Relaxed structures from a DFT study of these cases:
- bis(cyclopentadienyl)dihydridomolybdenum adsorbed on a full inhibitor layer of butanethiol (bound by BuSH → C4H9S* + ½ H2; 5.9 per nm²) on bare Mo(110)
- the reaction MoCp2H2 → MoH(C5H5)2* + H* (MoCp2H2 = bis(cyclopentadienyl)dihydridomolybdenum) at a full inhibitor layer of butanethiol (bound by BuSH → C4H9S* + ½ H2; 5.9 per nm²) on bare Mo(110)
- the reaction MoCp2H2 → C10H11Mo* + H* (by C-H scission; MoCp2H2 = bis(cyclopentadienyl)dihydridomolybdenum) at a full inhibitor layer of butanethiol (bound by BuSH → C4H9S* + ½ H2; 5.9 per nm²) on bare Mo(110)
- the reaction [C4H9S]* + MoCp2H2 → H* + [C4H9S]MoH(C5H5)2 (MoCp2H2 = bis(cyclopentadienyl)dihydridomolybdenum) at a full inhibitor layer of butanethiol (bound by BuSH → C4H9S* + ½ H2; 5.9 per nm²) on bare Mo(110)
- bis(cyclopentadienyl)dihydridomolybdenum adsorbed on a full inhibitor layer of butanethiol (bound by BuSH → C4H9S* + ½ H2; 5.9 per nm²), less one molecule per cell, on bare Mo(110)
- the reaction [C4H9S]* + MoCp2H2 → H* + [C4H9S]MoH(C5H5)2* (MoCp2H2 = bis(cyclopentadienyl)dihydridomolybdenum) at a full inhibitor layer of butanethiol (bound by BuSH → C4H9S* + ½ H2; 5.9 per nm²), less one molecule per cell, on bare Mo(110)
- the reaction MoCp2H2 → C10H11Mo* + H* (by C-H scission; MoCp2H2 = bis(cyclopentadienyl)dihydridomolybdenum) at a full inhibitor layer of butanethiol (bound by BuSH → C4H9S* + ½ H2; 5.9 per nm²), less one molecule per cell, on bare Mo(110)
- the reaction MoCp2H2 → MoH(C5H5)2* + H* (MoCp2H2 = bis(cyclopentadienyl)dihydridomolybdenum) at a full inhibitor layer of butanethiol (bound by BuSH → C4H9S* + ½ H2; 5.9 per nm²), less one molecule per cell, on bare Mo(110)

They can include metastable forms and reference structures, such as a clean host or a free molecule. Learned potentials proposed many of the starting structures, and made any amorphous part.

A molecule (C10H12Mo), relaxed in r2SCAN+rVV10:
23
C10H12Mo
Mo 0.007 0.24 0.142
C 0.721 -1.491 1.436
C 0.228 -0.512 2.342
C -1.15 -0.316 2.092
C -1.547 -1.169 1.026
C -0.385 -1.905 0.624
H 1.725 -1.881 1.409
H 0.812 0.01 3.08
H -1.788 0.38 2.61
H -2.546 -1.273 0.636
H -0.356 -2.666 -0.138
C -0.747 0.567 -1.982
C -0.192 1.811 -1.576
C 1.187 1.629 -1.316
C 1.521 0.269 -1.556
C 0.32 -0.389 -1.978
H -1.767 0.397 -2.286
H -0.735 2.734 -1.462
H 1.865 2.392 -0.972
H 2.505 -0.165 -1.484
H 0.24 -1.422 -2.276
H -0.972 1.519 0.627
H 1.052 1.239 1.001

A slab (C46H93Mo89S9), relaxed in r2SCAN+rVV10 with the first 44 atoms held:
237
Lattice="12.9631 0 0 -6.1003 11.8623 0 0 0 32.5" pbc="T T F"
Mo 6.482 0 6
Mo 9.15 0.539 6
Mo 11.819 1.078 6
Mo 1.525 1.618 6
Mo 4.194 2.157 6
Mo 6.863 2.696 6
Mo 9.532 3.235 6
Mo -0.762 3.774 6
Mo 1.906 4.314 6
Mo 4.575 4.853 6
Mo 7.244 5.392 6
Mo -3.05 5.931 6
Mo -0.381 6.47 6
Mo 2.288 7.01 6
Mo 4.957 7.549 6
Mo 7.625 8.088 6
Mo -2.669 8.627 6
Mo 0 9.166 6
Mo 2.669 9.706 6
Mo 5.338 10.245 6
Mo -4.957 10.784 6
Mo -2.288 11.323 6
Mo 0 0 8.223
Mo 2.669 0.539 8.223
Mo 5.338 1.078 8.223
Mo 8.007 1.618 8.223
Mo 10.676 2.157 8.223
Mo 0.381 2.696 8.223
Mo 3.05 3.235 8.223
Mo 5.719 3.774 8.223
Mo 8.388 4.314 8.223
Mo -1.906 4.853 8.223
Mo 0.763 5.392 8.223
Mo 3.431 5.931 8.223
Mo 6.1 6.47 8.223
Mo 8.769 7.01 8.223
Mo -1.525 7.549 8.223
Mo 1.144 8.088 8.223
Mo 3.813 8.627 8.223
Mo 6.482 9.166 8.223
Mo -3.813 9.706 8.223
Mo -1.144 10.245 8.223
Mo 1.525 10.784 8.223
Mo 4.194 11.323 8.223
Mo 11.796 1.097 10.422
Mo 1.54 1.606 10.443
Mo 6.839 2.72 10.438
Mo 1.885 4.343 10.442
Mo -3.059 5.955 10.438
Mo 7.61 8.097 10.445
Mo 2.653 9.713 10.426
Mo 5.348 10.226 10.442
Mo -2.304 11.338 10.423
Mo 0.394 11.843 10.434
Mo 9.148 0.539 10.452
Mo 4.184 2.16 10.462
Mo 9.541 3.236 10.474
Mo -0.775 3.777 10.469
Mo 4.565 4.851 10.454
Mo 7.241 5.385 10.461
Mo -0.4 6.476 10.457
Mo 2.289 6.997 10.458
Mo 4.969 7.541 10.466
Mo -2.66 8.618 10.452
Mo 0.012 9.163 10.461
Mo -4.948 10.785 10.452
Mo 6.859 11.854 12.549
Mo 5.339 1.04 12.573
Mo 7.981 1.591 12.553
Mo 0.38 2.666 12.575
Mo 3.071 3.205 12.592
Mo 8.381 4.334 12.643
Mo -1.877 4.819 12.623
Mo 6.106 6.468 12.596
Mo 8.81 6.976 12.617
Mo 1.161 8.079 12.589
Mo 3.831 8.602 12.574
Mo -3.78 9.687 12.563
Mo -1.122 10.237 12.568
Mo 4.214 11.281 12.562
Mo 5.759 3.765 12.697
Mo 0.825 5.378 12.67
Mo 3.428 5.918 12.686
Mo -1.513 7.529 12.702
Mo 6.508 9.175 12.722
Mo 1.542 10.789 12.741
Mo 2.642 0.504 12.77
Mo 10.628 2.093 12.761
S 9.185 0.619 14.382
S 3.999 1.926 14.396
S -1.037 3.409 14.4
S 0.193 9.521 14.44
S -4.871 10.974 14.397
S 5.173 8.002 14.464
S -2.826 6.686 14.635
S 7.167 3.81 14.717
S 2.185 5.245 14.702
H 7.375 6.105 15.525
H 2.318 7.509 15.602
H -2.632 8.903 15.618
H 5.104 10.021 15.725
H 0.136 11.435 15.837
H 1.043 0.905 15.916
H 4.042 3.604 16.032
C 7.083 5.158 15.987
C 2.084 6.532 16.033
C -2.891 7.923 16.027
C 5.059 8.977 16.049
H 8.939 2.235 16.077
H -1.205 4.964 16.145
C 0.068 10.374 16.093
C -5.038 11.691 16.108
C 9.016 1.149 16.156
C 3.947 2.523 16.156
C -1.178 3.874 16.189
H 6.037 5.23 16.3
H -3.936 7.946 16.35
H 1.042 6.542 16.368
H 4.054 8.777 16.434
H -0.949 10.173 16.438
H 8.042 0.771 16.476
H 2.934 2.315 16.51
H 10.805 3.524 16.519
H 6.936 11.385 16.457
H 11.097 0.979 16.648
H 5.995 2.094 16.608
H 0.906 3.584 16.595
H 7.111 8.841 16.639
H -2.969 11.529 16.64
H 2.105 10.12 16.712
H 9.028 4.771 16.777
H 4.061 6.238 16.806
H -0.933 7.514 16.794
C 10.126 0.72 17.088
C 5.014 1.988 17.087
C -0.056 3.396 17.087
C 7.994 4.777 17.142
C 6.122 8.632 17.065
C 1.098 9.953 17.116
C -3.947 11.304 17.082
C 3.026 6.133 17.156
C -1.97 7.483 17.151
H 4.017 11.494 17.212
H 4.863 0.922 17.283
H -0.128 2.317 17.252
H 6.095 7.559 17.275
H 1.013 8.878 17.305
H -3.969 10.225 17.255
H 2.887 5.067 17.373
H -2.18 6.436 17.397
H 7.768 3.751 17.455
H 8.139 6.72 18.051
H 5.935 10.487 18.138
H 2.041 1.269 18.202
H 5.154 3.837 18.165
H -0.009 5.212 18.225
H -1.946 9.372 18.186
H 0.986 11.8 18.207
H 9.986 2.489 18.304
H 2.953 7.988 18.252
C 1.985 0.194 18.402
C 9.965 1.403 18.449
C 4.99 2.778 18.398
C -0.108 4.139 18.423
C 7.889 5.697 18.351
C 2.828 6.918 18.445
C -2.108 8.316 18.42
C 5.932 9.416 18.36
C 0.922 10.728 18.421
H 6.846 5.725 18.694
H 0.975 0.013 18.789
H 8.971 1.174 18.847
H 3.986 2.716 18.837
H 1.793 6.79 18.786
H -3.138 8.24 18.785
H 4.934 9.198 18.759
H -0.092 10.561 18.803
H -1.099 4.005 18.875
H 7.026 2.346 19.005
H 1.959 3.787 18.967
H 7.987 9.356 19.026
H 12.026 1.182 19.087
H 2.957 10.473 19.124
H -2.075 11.805 19.098
H 9.836 5.24 19.184
H 4.822 6.674 19.248
H -0.112 7.962 19.184
C 6.017 2.318 19.423
C 0.964 3.702 19.411
C 6.993 9.114 19.407
C 11.019 1.002 19.472
C 8.79 5.265 19.5
C 3.786 6.482 19.544
C -1.148 7.883 19.52
C 1.935 10.362 19.496
C -3.095 11.686 19.471
H 0.825 2.663 19.716
H 3.697 5.41 19.744
H 6.998 8.056 19.675
H 4.841 11.805 19.728
H 5.823 1.295 19.753
H -1.325 6.845 19.811
H 1.814 9.327 19.823
H -3.21 10.649 19.792
H 8.527 4.264 19.85
H 6.007 2.961 20.307
H 0.948 4.319 20.313
H 6.84 9.692 20.322
H 2.9 0.46 20.353
H 10.908 1.571 20.398
H 8.715 5.945 20.353
H -1.254 8.504 20.414
H 1.837 10.999 20.378
H 3.599 7.011 20.481
H 4.51 9.115 20.911
H 5.917 7.004 21.257
C 4.351 9.504 21.903
H 5.982 11.044 22.127
C 6.153 7.004 22.308
H 8.028 8.243 22.421
C 5.141 10.514 22.544
H 2.505 8.413 22.59
C 3.289 9.126 22.789
C 7.269 7.662 22.919
H 4.55 5.689 23.181
C 5.418 6.312 23.323
Mo 5.311 8.556 23.682
C 4.55 10.756 23.816
C 3.424 9.913 23.963
C 7.221 7.359 24.306
C 6.095 6.539 24.554
H 4.912 11.452 24.554
H 6.193 9.409 24.832
H 2.79 9.859 24.831
H 7.913 7.714 25.052
H 4.533 8.198 25.128
H 5.791 6.166 25.517

A slab (C46H93Mo89S9), relaxed in r2SCAN+rVV10 with the first 44 atoms held:
237
Lattice="12.9631 0 0 -6.1003 11.8623 0 0 0 32.5" pbc="T T F"
Mo 6.482 0 6
Mo 9.15 0.539 6
Mo 11.819 1.078 6
Mo 1.525 1.618 6
Mo 4.194 2.157 6
Mo 6.863 2.696 6
Mo 9.532 3.235 6
Mo -0.762 3.774 6
Mo 1.906 4.314 6
Mo 4.575 4.853 6
Mo 7.244 5.392 6
Mo -3.05 5.931 6
Mo -0.381 6.47 6
Mo 2.288 7.01 6
Mo 4.957 7.549 6
Mo 7.625 8.088 6
Mo -2.669 8.627 6
Mo 0 9.166 6
Mo 2.669 9.706 6
Mo 5.338 10.245 6
Mo -4.957 10.784 6
Mo -2.288 11.323 6
Mo 0 0 8.223
Mo 2.669 0.539 8.223
Mo 5.338 1.078 8.223
Mo 8.007 1.618 8.223
Mo 10.676 2.157 8.223
Mo 0.381 2.696 8.223
Mo 3.05 3.235 8.223
Mo 5.719 3.774 8.223
Mo 8.388 4.314 8.223
Mo -1.906 4.853 8.223
Mo 0.763 5.392 8.223
Mo 3.431 5.931 8.223
Mo 6.1 6.47 8.223
Mo 8.769 7.01 8.223
Mo -1.525 7.549 8.223
Mo 1.144 8.088 8.223
Mo 3.813 8.627 8.223
Mo 6.482 9.166 8.223
Mo -3.813 9.706 8.223
Mo -1.144 10.245 8.223
Mo 1.525 10.784 8.223
Mo 4.194 11.323 8.223
Mo 9.146 0.541 10.436
Mo 11.796 1.096 10.425
Mo 6.836 2.719 10.428
Mo 1.891 4.348 10.449
Mo 7.256 5.368 10.432
Mo 9.904 5.939 10.442
Mo -2.661 8.622 10.448
Mo 2.648 9.722 10.421
Mo 5.361 10.219 10.426
Mo -2.305 11.334 10.429
Mo 0.388 11.844 10.43
Mo 1.543 1.608 10.455
Mo 4.178 2.166 10.469
Mo 9.557 3.244 10.494
Mo -0.762 3.766 10.465
Mo 4.554 4.863 10.465
Mo -0.416 6.469 10.472
Mo 2.289 6.999 10.465
Mo 4.966 7.543 10.457
Mo 7.613 8.09 10.453
Mo 0.013 9.171 10.46
Mo -4.954 10.783 10.456
Mo 7.959 1.611 12.533
Mo 3.819 8.637 12.544
Mo 6.843 11.847 12.547
Mo 5.328 1.039 12.571
Mo 0.367 2.675 12.574
Mo 3.087 3.219 12.627
Mo 6.132 6.458 12.577
Mo 8.766 6.979 12.599
Mo -1.512 7.526 12.629
Mo 1.14 8.085 12.6
Mo -3.775 9.679 12.571
Mo -1.123 10.237 12.592
Mo 4.216 11.284 12.554
Mo 10.61 2.087 12.745
Mo 5.774 3.767 12.678
Mo 8.361 4.32 12.655
Mo 0.844 5.397 12.656
Mo 1.552 10.804 12.739
Mo 2.617 0.497 12.76
Mo -1.893 4.839 12.755
Mo 3.447 5.949 12.755
Mo 6.495 9.178 12.759
S 9.109 0.53 14.312
S 5.111 7.754 14.342
S 3.959 1.836 14.395
S -1.048 3.298 14.429
S 0.272 9.56 14.44
S -4.893 10.934 14.383
S -2.798 6.418 14.518
S 7.163 3.673 14.718
S 2.154 5.076 14.682
H -2.254 8.48 15.615
H 7.363 5.916 15.659
H -0.941 7.304 15.793
H 1.274 0.857 15.927
H 2.353 7.194 15.864
C -2.022 7.444 15.882
H 4.17 3.506 16.024
C 7.003 4.96 16.048
H 0.318 11.369 15.984
C 9.17 0.75 16.147
C 3.954 2.444 16.146
H -0.975 4.923 16.137
C 1.966 6.213 16.145
C 0.192 10.296 16.148
C -4.934 11.645 16.101
C -1.168 3.852 16.197
C 4.945 7.946 16.171
H 11.283 0.842 16.304
H 9.041 1.824 16.302
H 5.935 5.052 16.272
H 0.891 6.315 16.322
H 4.072 8.591 16.3
H 4.552 11.076 16.266
H 2.921 2.355 16.49
H 10.752 3.703 16.486
H 4.706 6.953 16.548
H 6.364 9.516 16.502
H -0.839 10.126 16.472
H 7.022 11.461 16.479
H 8.297 0.234 16.55
H -2.894 11.193 16.573
C 10.475 0.211 16.689
H 5.944 1.839 16.652
H 0.811 3.241 16.741
H 7.039 7.906 16.652
H 2.198 9.859 16.813
C 6.153 8.511 16.877
H 8.858 4.513 17.009
C -3.882 11.109 17.043
C 4.942 1.801 17.096
H 3.713 5.423 17.125
C -0.201 3.196 17.159
C 1.165 9.732 17.162
H -4.054 10.042 17.226
H 4.703 0.746 17.259
H -0.438 2.136 17.289
C 7.791 4.491 17.26
C -2.525 7.097 17.269
H -3.597 7.31 17.332
H 1.008 8.654 17.257
C 2.66 5.62 17.358
H 7.549 3.439 17.459
H -2.408 6.025 17.462
H 2.232 4.637 17.582
C 10.513 0.139 18.217
H 2.498 1.059 18.154
H 5.196 3.602 18.228
H -0.694 7.739 18.186
H -1.949 8.959 18.173
H 7.769 6.353 18.345
C -1.769 7.891 18.333
C 2.184 0.031 18.355
C 4.93 2.558 18.425
H 0.16 4.916 18.403
H 3.032 7.479 18.363
C 5.894 8.538 18.382
H 1.306 11.454 18.448
H 10.592 2.286 18.541
C -0.243 3.903 18.515
C 7.556 5.297 18.533
C 0.97 10.413 18.518
H 3.781 11.169 18.542
H 5.434 11.75 18.532
C 2.575 6.51 18.589
H 4.996 9.134 18.583
H 1.147 0.113 18.699
H 8.991 1.597 18.732
H 5.655 7.524 18.721
H -0.104 10.466 18.726
H 3.907 2.586 18.821
H -1.287 4.035 18.825
H 6.493 5.248 18.802
H 1.522 6.721 18.811
C 10.053 1.414 18.911
H 7.245 10.131 18.914
H 7.975 8.532 18.977
H 6.89 1.936 19.102
H -2.021 11.197 19.137
C 7.058 9.091 19.181
H 1.554 2.989 19.316
H 9.467 4.817 19.425
C 5.864 1.978 19.475
H 2.72 9.546 19.501
C -3.06 11.299 19.461
C 0.51 3.148 19.6
H 4.286 5.645 19.588
H 5.574 0.962 19.749
C 8.408 4.794 19.691
C 1.658 9.721 19.687
H -3.414 10.305 19.743
H 0.062 2.164 19.766
C 3.245 5.899 19.811
C -2.133 7.513 19.762
H 8.157 3.762 19.945
H -3.208 7.603 19.939
H 1.207 8.747 19.889
H 10.201 1.363 19.993
H -1.854 6.478 19.977
H 2.744 4.976 20.114
H 6.851 9.047 20.252
H 3.033 0.066 20.353
H 5.866 2.584 20.384
H 0.498 3.688 20.549
H -1.62 8.154 20.483
H 8.28 5.401 20.591
H 1.575 10.321 20.597
H 3.243 6.592 20.655
H 4.297 10.877 20.839
H 5.981 6.428 21.042
H 4.842 8.559 21.21
H 6.783 11.075 21.828
C 4.57 10.788 21.878
C 6.053 6.735 22.073
H 7.958 7.894 22.103
C 5.891 10.864 22.396
C 7.086 7.534 22.626
H 3.574 8.2 22.783
Mo 5.162 8.752 22.85
H 2.611 10.415 22.861
C 3.677 10.541 22.949
H 4.211 5.868 22.965
C 5.113 6.444 23.092
C 5.798 10.667 23.813
C 6.778 7.727 24.011
C 4.423 10.462 24.157
C 5.549 7.053 24.305
H 6.622 10.703 24.507
H 7.388 8.261 24.721
H 4.017 10.326 25.146
H 5.072 6.964 25.267

A slab (C46H93Mo89S9), relaxed in r2SCAN+rVV10 with the first 44 atoms held:
237
Lattice="12.9631 0 0 -6.1003 11.8623 0 0 0 32.5" pbc="T T F"
Mo 6.482 0 6
Mo 9.15 0.539 6
Mo 11.819 1.078 6
Mo 1.525 1.618 6
Mo 4.194 2.157 6
Mo 6.863 2.696 6
Mo 9.532 3.235 6
Mo -0.762 3.774 6
Mo 1.906 4.314 6
Mo 4.575 4.853 6
Mo 7.244 5.392 6
Mo -3.05 5.931 6
Mo -0.381 6.47 6
Mo 2.288 7.01 6
Mo 4.957 7.549 6
Mo 7.625 8.088 6
Mo -2.669 8.627 6
Mo 0 9.166 6
Mo 2.669 9.706 6
Mo 5.338 10.245 6
Mo -4.957 10.784 6
Mo -2.288 11.323 6
Mo 0 0 8.223
Mo 2.669 0.539 8.223
Mo 5.338 1.078 8.223
Mo 8.007 1.618 8.223
Mo 10.676 2.157 8.223
Mo 0.381 2.696 8.223
Mo 3.05 3.235 8.223
Mo 5.719 3.774 8.223
Mo 8.388 4.314 8.223
Mo -1.906 4.853 8.223
Mo 0.763 5.392 8.223
Mo 3.431 5.931 8.223
Mo 6.1 6.47 8.223
Mo 8.769 7.01 8.223
Mo -1.525 7.549 8.223
Mo 1.144 8.088 8.223
Mo 3.813 8.627 8.223
Mo 6.482 9.166 8.223
Mo -3.813 9.706 8.223
Mo -1.144 10.245 8.223
Mo 1.525 10.784 8.223
Mo 4.194 11.323 8.223
Mo 11.776 1.116 10.394
Mo 1.551 1.593 10.416
Mo 6.848 2.714 10.442
Mo -0.761 3.78 10.436
Mo 1.909 4.33 10.446
Mo 4.579 4.855 10.447
Mo 9.89 5.951 10.438
Mo -0.388 6.447 10.435
Mo 2.689 9.71 10.44
Mo -4.983 10.796 10.389
Mo 9.152 0.568 10.453
Mo 4.187 2.121 10.462
Mo 9.524 3.247 10.487
Mo 7.266 5.415 10.5
Mo 2.279 6.988 10.477
Mo 4.973 7.536 10.484
Mo 7.609 8.093 10.481
Mo -2.678 8.63 10.459
Mo 0.014 9.163 10.482
Mo 5.325 10.246 10.464
Mo -2.288 11.305 10.469
Mo 0.387 11.853 10.472
Mo 0.01 0.018 12.49
Mo 0.404 2.635 12.515
Mo 5.332 1.05 12.591
Mo 3.114 3.173 12.563
Mo 5.714 3.79 12.569
Mo -1.869 4.854 12.587
Mo -1.491 7.47 12.566
Mo 1.166 8.047 12.559
Mo 3.761 8.597 12.614
Mo -3.801 9.662 12.562
Mo 1.53 10.794 12.636
Mo 4.217 11.346 12.608
Mo 2.578 0.451 12.723
Mo 8.026 1.605 12.686
Mo 10.717 2.189 12.74
Mo 8.407 4.368 12.655
Mo 0.799 5.318 12.749
Mo 3.426 5.956 12.696
Mo 6.076 6.475 12.673
Mo 6.481 9.219 12.659
Mo 8.786 6.988 12.765
Mo -1.08 10.181 12.753
H 7.285 3.131 13.582
S 3.716 1.724 14.405
S -0.62 3.762 14.364
S -2.485 8.834 14.389
S 4.529 9.872 14.507
S -5.179 11.074 14.513
S 9.466 1.234 14.633
H 5.668 5.901 14.7
S 2.13 5.615 14.794
S 0.454 10.316 14.755
S 8.362 5.67 14.89
H 4.31 4.102 15.009
H 6.661 8.259 14.98
H 6.765 3.07 15.261
H 1.789 7.951 15.441
H 6.709 0.776 15.459
H -2.311 5.636 15.515
H 0.341 6.997 15.644
C 1.421 6.997 15.822
H -2.501 10.758 15.77
H 0.105 1.052 15.855
H 9.291 3.331 15.863
C 4.888 4.045 15.918
H 2.935 10.891 15.885
H 5.882 11.538 15.887
H 1.967 1.372 15.963
H 4.217 7.627 15.966
C 6.433 7.939 15.983
C -2.689 9.714 16.025
C 0.269 11.73 15.96
C -6.042 11.836 16.01
C 2.896 1.923 16.059
H 2.657 2.984 16.07
C 6.196 3.518 16.059
C 9.781 5.992 16.056
H -3.087 7.074 16.069
H 2.877 9.158 16.145
C 3.54 10.016 16.09
H -0.802 11.824 16.112
C 9.188 2.285 16.151
C -0.618 4.183 16.189
H -0.497 5.266 16.197
H -3.758 9.629 16.208
H 8.142 2.089 16.372
H -1.646 3.959 16.441
Mo 6.313 5.761 16.387
C 5.148 7.575 16.5
H 8.457 7.935 16.894
C 7.404 7.763 17.003
H 1.316 3.876 17.07
H 4.712 1.87 17.201
H 0.271 2.48 17.184
C 0.287 3.568 17.235
C 4.496 4.568 17.157
H -1.795 8.149 17.19
C -1.886 9.236 17.213
H -0.866 9.617 17.156
H 8.098 0.012 17.254
H 3.75 0.422 17.318
H 10.081 0.76 17.289
C 3.689 1.51 17.278
C 10.023 1.843 17.34
H 11.056 2.186 17.259
H 3.562 5.068 17.343
C 1.748 6.78 17.293
H 5.335 9.693 17.268
C -5.425 11.357 17.314
C 0.988 11.464 17.286
H -4.355 11.575 17.308
C 6.621 3.712 17.406
C 4.364 10.173 17.362
H 7.458 10.265 17.356
H 1.118 10.384 17.398
H 10.088 4.453 17.525
C 9.6 5.419 17.451
H 1.607 5.723 17.533
H 2.809 6.984 17.454
H 4.592 11.221 17.497
H 8.536 5.224 17.601
H 7.541 3.391 17.849
C 5.372 7.178 17.851
C 5.564 4.373 18.077
C 6.764 7.277 18.149
H -0.127 7.388 18.124
H 1.053 8.662 18.07
C 0.932 7.599 18.281
H 6.289 1.227 18.445
H 3.288 8.653 18.398
C 6.37 0.139 18.517
H 2.931 3.116 18.456
H -1.833 6.484 18.545
H 4.622 6.846 18.549
H -3.582 9.281 18.545
C -2.56 9.675 18.516
H -2.689 10.761 18.499
H -0.755 11.63 18.513
C 0.066 0.067 18.591
H 0.119 1.156 18.575
H 2.033 1.64 18.623
C 3.045 2.035 18.554
C -0.223 4.058 18.598
H -0.291 5.148 18.554
C -2.904 6.282 18.617
H -3.395 7.254 18.565
C 3.66 9.654 18.61
H 5.87 11.698 18.631
H 8.41 1.797 18.743
C 9.427 2.195 18.706
H -1.252 3.712 18.718
H 9.331 3.273 18.824
H 2.775 10.257 18.807
H 5.577 4.686 19.112
H 7.233 7.007 19.084
C 1.304 7.309 19.73
H 5.437 9.037 19.701
C 3.794 1.739 19.846
H 4.787 2.192 19.843
C 0.566 3.681 19.846
H 1.586 4.068 19.816
C -1.824 9.292 19.79
H -0.815 9.702 19.794
C 0.915 11.632 19.848
H 10.238 0.554 19.864
C 10.205 1.644 19.892
H 11.236 2.001 19.909
H 2.373 7.454 19.903
H -1.736 8.212 19.901
C 4.52 9.606 19.867
H 7.529 10.31 19.901
C -5.373 11.401 19.857
H -4.317 11.672 19.907
H 8.019 0.181 19.951
H 3.927 0.667 20.007
H 0.631 2.602 19.993
C 9.762 5.653 19.974
H 1.067 6.279 20
H 1.002 10.55 19.966
H 10.354 4.751 20.141
H 8.707 5.368 20.054
H 4.82 10.598 20.206
H 0.769 7.963 20.422
H 6.417 0.144 20.683
H 3.245 2.135 20.705
H 0.08 4.103 20.73
H 3.976 9.137 20.692
H -2.344 9.678 20.671
H 9.734 1.935 20.835
H -2.982 6.346 20.789
H -5.861 11.796 20.752
